Relaxed surfaces of BiOCl (P4/nmm)

Miller indices refer to the conventional cell with roughly a = 3.9 Å, c = 7.3 Å. A slab's termination, or an adsorbate's site, needn't be the most stable one. Unless it was free, the lattice is the bulk crystal's, which may come from another functional.

A (001) slab (4 Bi, 4 Cl and 4 O atoms), relaxed in r2SCAN+rVV10:
12
Lattice="3.9091 0 0 0 3.9091 0 0 0 27.0308" pbc="T T F"
Cl 2.932 2.932 7.246
Bi 0.977 0.977 8.603
O 2.932 0.977 9.847
O 0.977 2.932 9.847
Bi 2.932 2.932 11.092
Cl 0.977 0.977 12.416
Cl 2.932 2.932 14.615
Bi 0.977 0.977 15.938
O 2.932 0.977 17.184
O 0.977 2.932 17.184
Bi 2.932 2.932 18.428
Cl 0.977 0.977 19.785

A (001) slab (6 Bi, 6 Cl and 6 O atoms), relaxed in r2SCAN+rVV10 with the first 6 atoms held:
18
Lattice="3.9091 0 0 0 3.9091 0 0 0 34.4039" pbc="T T F"
Cl 2.932 2.932 14.603
Bi 0.977 0.977 15.934
O 2.932 0.977 17.202
O 0.977 2.932 17.202
Bi 2.932 2.932 18.47
Cl 0.977 0.977 19.801
Cl 2.932 2.932 7.246
Bi 0.977 0.977 8.603
O 2.932 0.977 9.847
O 0.977 2.932 9.847
Bi 2.932 2.932 11.092
Cl 0.977 0.977 12.416
Cl 2.932 2.932 21.988
Bi 0.977 0.977 23.312
O 2.932 0.977 24.557
O 0.977 2.932 24.557
Bi 2.932 2.932 25.801
Cl 0.977 0.977 27.158
